Relaxed surfaces of LaIr3B2 (P6/mmm)

Miller indices refer to the conventional cell with roughly a = 5.6 Å, c = 3.1 Å. A slab's termination, or an adsorbate's site, needn't be the most stable one. Unless it was free, the lattice is the bulk crystal's, which may come from another functional.

A (10-11) slab (20 B, 30 Ir and 10 La atoms), relaxed in r2SCAN:
60
Lattice="6.3735 0 0 1.512 10.0153 0 0 0 28.6899" pbc="T T F"
Ir 3.852 8.047 8.296
B 5.699 8.92 8.401
B 2.03 4.034 8.503
La 1.358 0.804 8.704
La 5.545 5.617 8.661
Ir 4.742 0.793 9.333
Ir 2.452 5.821 9.319
Ir 7.521 8.304 9.275
Ir 3.679 3.253 9.4
B 5.661 2.714 9.834
B 3.138 7.752 10.152
Ir 1.076 3.604 10.373
Ir 5.136 8.66 10.615
B 3.167 4.632 10.937
B 7.127 9.635 10.869
La 3.012 1.467 11.713
La 6.989 6.468 11.669
Ir 6.303 1.517 11.767
Ir 5.108 4.015 11.794
Ir 3.863 6.516 11.814
Ir 2.653 9.028 11.819
B 0.687 3.417 12.579
B 4.598 8.432 12.661
Ir 2.609 4.346 13.05
Ir 6.551 9.378 13.069
B 0.588 0.34 13.481
B 4.586 5.279 13.49
Ir 1.349 2.202 14.345
La 4.536 2.202 14.345
Ir 6.522 4.699 14.32
La 2.105 7.209 14.345
Ir 5.292 7.209 14.345
Ir 4.062 9.72 14.37
B 2.11 4.064 15.209
B 5.998 9.14 15.2
Ir 0.09 0.058 15.64
Ir 4.033 5.041 15.621
B 5.986 5.987 16.029
B 2.012 0.987 16.111
Ir 3.964 0.389 16.895
Ir 2.769 2.887 16.923
Ir 1.558 5.391 16.871
Ir 6.721 7.903 16.876
La 6.06 2.937 16.977
La 3.595 7.951 17.021
B 3.457 4.784 17.821
B 7.417 9.787 17.753
Ir 5.448 5.759 18.075
Ir 1.622 0.8 18.317
B 1.073 6.667 18.538
B 3.411 1.69 18.856
Ir 5.393 1.15 19.29
Ir 4.33 3.61 19.357
Ir 3.063 6.115 19.415
Ir 1.758 8.598 19.371
La 1.341 3.599 19.986
La 5.038 8.802 20.029
B 0.668 0.37 20.187
B 4.884 5.499 20.289
Ir 6.732 6.372 20.394

A (20-21) slab (24 B, 36 Ir and 12 La atoms), relaxed in r2SCAN:
72
Lattice="5.5664 0 0 0 15.7208 0 0 0 27.063" pbc="T T F"
La 0 15.407 7.851
B 2.783 3.656 8.49
B 0 11.64 8.517
Ir 2.783 1.561 8.901
B 2.783 15.03 8.889
Ir 1.448 5.399 9.014
Ir 4.118 5.399 9.014
Ir 0 9.598 8.998
Ir 1.418 13.257 8.965
Ir 4.149 13.257 8.965
La 2.783 10.226 9.072
La 0 2.743 9.154
B 0 6.918 9.293
B 2.783 6.128 10.423
B 0 13.951 10.386
Ir 1.386 7.812 10.707
Ir 4.18 7.812 10.707
Ir 1.403 15.654 10.711
Ir 4.164 15.654 10.711
Ir 2.783 3.796 10.76
Ir 0 11.685 10.767
B 2.783 1.642 10.957
B 0 9.498 11.046
La 0 4.877 11.629
La 2.783 12.732 11.589
B 0 0.569 12.208
B 2.783 8.409 12.279
Ir 1.39 2.23 12.584
Ir 4.176 2.23 12.584
Ir 2.783 6.201 12.604
Ir 1.404 10.1 12.59
Ir 4.163 10.1 12.59
Ir 0 14.048 12.577
B 2.783 3.97 12.91
B 0 11.824 12.89
La 0 7.379 13.528
La 2.783 15.193 13.535
B 0 2.882 14.153
B 2.783 10.748 14.173
Ir 0 0.651 14.459
Ir 1.393 4.621 14.479
Ir 4.174 4.621 14.479
Ir 2.783 8.524 14.486
Ir 1.379 12.472 14.473
Ir 4.187 12.472 14.473
B 0 14.163 14.784
B 2.783 6.283 14.855
La 2.783 1.974 15.434
La 0 9.84 15.474
B 2.783 13.074 16.017
B 0 5.209 16.106
Ir 0 3.055 16.303
Ir 2.783 10.887 16.296
Ir 1.38 6.918 16.352
Ir 4.186 6.918 16.352
Ir 1.397 14.76 16.356
Ir 4.169 14.76 16.356
B 0 0.723 16.64
B 2.783 8.622 16.677
B 2.783 15.654 17.77
La 2.783 4.109 17.909
Ir 1.335 1.453 18.049
Ir 4.232 1.453 18.049
La 0 12.346 17.991
Ir 1.365 9.315 18.098
Ir 4.201 9.315 18.098
Ir 2.783 12.974 18.065
Ir 0 5.29 18.162
B 0 7.542 18.174
B 2.783 10.932 18.546
B 0 3.195 18.573
La 2.783 7.166 19.212

A (11-21) slab (20 B, 30 Ir and 10 La atoms), relaxed in r2SCAN:
60
Lattice="8.3386 0 0 0 9.6414 0 0 0 26.0014" pbc="T T F"
Ir 7.989 0 8.242
La 4.454 0 8.435
La 0.073 4.821 8.529
B 0.739 1.704 8.819
B 4.852 3.056 8.831
B 4.852 6.585 8.831
B 0.739 7.938 8.819
Ir 6.877 2.317 9.023
Ir 6.877 7.324 9.023
Ir 2.843 2.375 9.078
Ir 2.843 7.266 9.078
Ir 5.829 4.821 9.817
Ir 1.745 0 10.073
La 2.799 4.821 10.654
La 6.893 0 10.942
Ir 0.766 2.424 10.947
B 7.068 3.218 10.909
B 7.068 6.423 10.909
Ir 0.766 7.218 10.947
B 2.904 1.61 10.965
Ir 4.962 2.433 11.008
Ir 4.962 7.208 11.008
B 2.904 8.031 10.965
Ir 8.173 4.821 11.931
Ir 3.963 0 12.04
La 0.913 0 13.043
B 5.072 1.614 13.007
Ir 2.991 2.41 13.001
Ir 7.161 2.41 13.001
B 0.911 3.206 12.994
La 5.07 4.821 12.959
B 0.911 6.435 12.994
Ir 2.991 7.231 13.001
Ir 7.161 7.231 13.001
B 5.072 8.027 13.007
Ir 2.02 4.821 13.961
Ir 6.149 0 14.071
Ir 1.021 2.387 14.994
B 3.079 3.211 15.036
B 3.079 6.431 15.036
Ir 1.021 7.254 14.994
B 7.254 1.602 15.093
Ir 5.216 2.397 15.054
La 7.428 4.821 15.059
Ir 5.216 7.244 15.054
B 7.254 8.039 15.093
La 3.184 0 15.348
Ir 4.238 4.821 15.928
Ir 0.154 0 16.184
Ir 3.14 2.446 16.923
Ir 3.14 7.196 16.923
Ir 7.445 2.504 16.978
Ir 7.445 7.138 16.978
B 1.131 1.765 17.17
B 5.244 3.117 17.183
B 5.244 6.524 17.183
B 1.131 7.877 17.17
La 5.91 0 17.473
La 1.529 4.821 17.566
Ir 6.333 4.821 17.76

A (30-31) slab (32 B, 48 Ir and 16 La atoms), relaxed in r2SCAN:
96
Lattice="10.8497 0 0 -2.8559 10.7604 0 0 0 27.0563" pbc="T T F"
Ir -0.826 8.406 7.967
La 2.265 0.598 8.488
La 0.831 5.981 8.49
B 4.125 9.747 8.536
B 5.488 4.324 8.553
B 8.06 7.882 8.557
Ir 8.353 0.691 8.784
Ir 7.566 3.534 8.788
Ir 6.89 6.106 8.782
Ir 6.183 8.866 8.78
B 9.337 2.491 8.899
Ir 3.557 3.816 9.293
Ir 2.244 9.238 9.281
La 5.453 1.457 9.404
La 4.032 6.817 9.383
B 1.455 3.267 9.742
B 0.153 8.674 9.683
Ir 0.055 1.513 9.984
Ir -0.633 4.098 9.997
B 8.155 5.067 10.065
Ir -1.467 6.818 10.07
Ir -2.168 9.487 10.063
B 6.752 10.403 10.052
Ir 5.988 4.475 10.764
Ir 4.604 9.855 10.779
Ir 2.552 2.115 11.319
B 3.954 3.93 11.295
Ir 1.845 4.813 11.32
Ir 1.154 7.517 11.31
B 2.547 9.313 11.312
Ir 0.441 10.18 11.309
B 1.302 0.324 11.385
B -0.129 5.748 11.399
La 7.882 2.105 11.516
La 6.479 7.466 11.494
Ir 8.679 5.179 12.187
Ir 7.234 10.561 12.172
Ir 5.852 0.124 12.739
B 3.879 1.039 12.686
Ir 5.123 2.796 12.73
Ir 4.427 5.495 12.742
B 2.471 6.405 12.692
Ir 3.731 8.183 12.749
La -0.173 2.827 12.819
La -1.593 8.222 12.801
B 6.592 4.593 12.878
B 5.144 10.035 12.886
Ir 1.847 0.48 13.522
Ir 0.435 5.884 13.535
B 6.54 1.772 14.178
La 2.455 3.538 14.237
B 5.132 7.091 14.17
Ir 8.705 0.87 14.314
Ir 8.009 3.569 14.326
Ir 7.28 6.241 14.318
La 1.019 8.904 14.255
Ir 6.545 8.942 14.307
B 9.253 5.326 14.371
B 7.805 10.721 14.364
Ir 4.453 1.186 14.869
Ir 3.042 6.564 14.884
La 5.25 4.26 15.541
La 3.797 9.66 15.563
B 2.411 0.616 15.657
Ir 0.437 1.552 15.736
Ir -0.27 4.249 15.738
B 0.98 6.041 15.671
Ir -1.015 6.945 15.747
B 7.729 7.812 15.744
Ir -1.728 9.609 15.746
B 9.178 2.434 15.761
Ir 7.144 1.89 16.293
Ir 5.672 7.27 16.277
B 4.977 1.298 16.991
B 3.524 6.722 17.004
Ir 1.594 7.639 16.993
Ir 0.894 10.307 16.987
Ir 2.915 2.266 17.059
Ir 2.227 4.852 17.072
B 0.827 3.098 17.314
B -0.727 8.451 17.373
La 7.678 4.908 17.652
La 6.244 10.308 17.673
Ir 9.575 2.549 17.764
Ir 8.032 7.887 17.775
B 3.795 3.874 18.157
Ir 6.242 0.259 18.275
Ir 5.566 2.831 18.268
Ir 4.779 5.674 18.272
Ir 4.093 8.259 18.277
B 7.644 2.04 18.503
B 6.151 7.378 18.52
B 2.216 9.243 18.499
La 1.451 0.384 18.566
La 0.017 5.767 18.569
Ir 0.252 8.719 19.09

A (11-21) slab (10 B, 15 Ir and 5 La atoms), relaxed in r2SCAN with the first 12 atoms held:
30
Lattice="6.3735 0 0 -0.9188 6.307 0 0 0 24.9653" pbc="T T F"
B 3.024 1.04 10.928
Ir 4.995 2.091 10.928
B 0.593 3.142 10.928
Ir 1.349 5.245 10.928
La 4.536 5.245 10.928
Ir 2.565 2.965 11.965
La 0.593 0.686 13.001
Ir 3.78 0.686 13.001
B 4.536 2.788 13.001
Ir 0.134 3.839 13.001
B 2.105 4.891 13.001
Ir 4.077 4.713 14.037
Ir 5.186 5.996 8.2
La 2.848 3.293 8.49
B 5.483 1.626 8.762
B 0.819 5.66 8.762
Ir 3.613 0.364 9.013
Ir -0.16 3.627 9.013
Ir 1.123 1.299 9.968
B 4.525 0.266 15.032
Ir 5.252 2.39 15.011
B -0.389 4.516 15.032
Ir 1.608 5.542 15.011
La 2.123 2.454 15.239
Ir 0.206 0.239 16.23
Ir 3.971 0.834 16.917
Ir 0.253 4.05 16.917
B 5.918 2.069 17.129
B 1.194 6.154 17.129
La 3.838 4.438 17.432

A (20-21) slab (12 B, 18 Ir and 6 La atoms), relaxed in r2SCAN with the first 14 atoms held:
36
Lattice="5.5664 0 0 2.7832 7.8604 0 0 0 26.4284" pbc="T T F"
La 5.566 7.356 10.993
B 5.566 2.933 11.628
Ir 5.566 0.721 11.945
Ir 4.175 4.652 11.945
Ir 6.958 4.652 11.945
B 2.783 6.37 12.262
La 2.783 1.947 12.897
B 5.566 5.385 13.531
Ir 5.566 3.173 13.849
Ir 4.175 7.104 13.849
Ir 6.958 7.104 13.849
B 5.566 0.962 14.166
La 2.783 4.399 14.801
B 5.566 7.837 15.435
B 2.783 6.155 7.863
Ir 2.783 4.14 8.352
Ir 4.129 7.797 8.376
Ir 7.004 7.797 8.376
La 5.566 4.907 8.457
B 2.783 1.475 8.654
B 5.566 0.705 9.737
Ir 1.397 2.366 10.058
Ir 4.169 2.366 10.058
Ir 2.783 6.243 10.152
B 2.783 4.068 10.394
Ir 1.386 1.604 15.715
Ir 4.181 1.604 15.715
Ir 5.566 5.612 15.697
B 5.566 3.338 16.03
La 2.783 6.752 17.08
Ir 2.783 0.007 17.517
B 2.783 2.27 17.503
Ir 4.169 4.014 17.47
Ir 6.964 4.014 17.47
B 5.566 5.749 17.921
La 5.566 1.869 18.598

A (21-31) slab (28 B, 42 Ir and 14 La atoms), relaxed in r2SCAN:
84
Lattice="8.3386 0 0 -0.9068 12.7148 0 0 0 26.6396" pbc="T T F"
Ir 6.73 10.775 7.967
B 5.75 12.608 8.15
La 3.735 3.667 8.434
B 6.336 6.619 8.382
La 3.45 10.223 8.367
Ir 4.68 0.401 8.768
Ir -0.019 6.646 8.842
Ir 4.331 6.722 8.805
Ir 0.436 0.301 8.865
B 2.142 7.361 9.025
B 2.476 0.991 9.063
B -0.171 10.971 9.435
Ir 0.989 9.138 9.52
Ir 1.334 2.813 9.559
B 0.186 4.682 9.578
La 6.593 2.312 9.85
La 6.114 8.797 10.034
Ir 6.438 5.275 10.149
Ir 2.216 5.41 10.17
Ir 1.775 11.761 10.243
Ir 5.879 11.804 10.273
B 4.319 5.968 10.677
B 3.861 12.38 10.7
Ir 3.577 1.558 11.005
Ir 3.131 7.928 10.998
B 2.413 3.436 11.225
B 1.974 9.796 11.228
Ir 4.472 4.063 11.714
La -0.028 7.29 11.744
La 0.442 0.94 11.788
Ir 0.261 4.102 11.766
Ir 4.007 10.446 11.789
Ir -0.177 10.473 11.763
B 6.534 4.711 12.227
B 6.098 11.082 12.267
Ir 5.323 6.609 12.509
Ir 5.816 0.266 12.56
B 4.65 2.137 12.791
B 4.191 8.505 12.81
Ir 2.538 2.781 13.32
Ir 6.707 2.781 13.32
La 2.302 5.952 13.291
Ir 2.085 9.139 13.32
Ir 6.254 9.139 13.32
La 1.867 12.325 13.349
B 0.426 3.426 13.849
B -0.021 9.773 13.829
Ir 7.599 5.296 14.08
Ir 7.185 11.668 14.13
B 6.881 0.852 14.412
B 6.41 7.195 14.373
Ir 0.604 1.499 14.926
Ir 4.815 1.461 14.874
La 4.634 4.622 14.851
Ir 0.163 7.831 14.851
Ir 4.347 7.804 14.876
La 4.198 10.987 14.895
B 2.663 2.126 15.414
B 2.195 8.481 15.411
Ir 1.499 4.004 15.635
Ir 1.038 10.349 15.641
B 0.308 5.897 15.939
B -0.149 12.309 15.963
Ir 2.394 6.516 16.396
Ir 6.629 6.473 16.367
Ir 2.86 0.152 16.469
Ir 6.977 0.288 16.491
La 6.394 9.48 16.606
La 6.822 3.25 16.789
B 4.89 0.88 17.061
Ir 3.743 2.75 17.081
Ir 3.18 9.139 17.12
B 4.34 7.306 17.204
B 2.6 4.571 17.577
B 2.028 10.916 17.614
Ir 4.64 5.261 17.775
Ir -0.162 11.555 17.835
Ir 4.188 11.631 17.798
Ir 0.396 5.161 17.871
La 1.342 1.895 18.206
La 0.719 8.054 18.272
B 6.172 11.658 18.258
B 6.758 5.669 18.489
Ir 5.778 7.503 18.673

A (10-11) slab (10 B, 15 Ir and 5 La atoms), relaxed in r2SCAN with the first 12 atoms held:
30
Lattice="5.5664 0 0 2.7832 5.7337 0 0 0 28.2549" pbc="T T F"
Ir 1.392 0.495 11.735
Ir 4.175 0.495 11.735
La 5.566 3.361 11.735
B 2.783 2.01 12.605
Ir 2.783 4.202 13.04
B 5.566 0.659 13.475
Ir 1.392 2.175 14.345
Ir 4.175 2.175 14.345
La 5.566 5.042 14.345
B 2.783 3.691 15.215
Ir 5.566 0.149 15.65
B 5.566 2.34 16.085
Ir 2.783 1.107 8.237
B 2.783 3.173 8.341
La 5.566 1.71 8.565
Ir 4.157 4.562 9.218
Ir 6.976 4.562 9.218
B 2.783 0.312 10.093
Ir 2.783 2.578 10.56
B 2.783 4.788 10.819
La 2.783 1.066 16.947
Ir 4.179 3.808 16.896
Ir 6.954 3.808 16.896
B 2.783 5.306 17.737
Ir 5.566 1.905 18.319
B 5.566 3.834 18.947
Ir 4.217 5.435 19.278
Ir 6.916 5.435 19.278
La 2.783 2.813 19.848
B 5.566 0.828 20.15
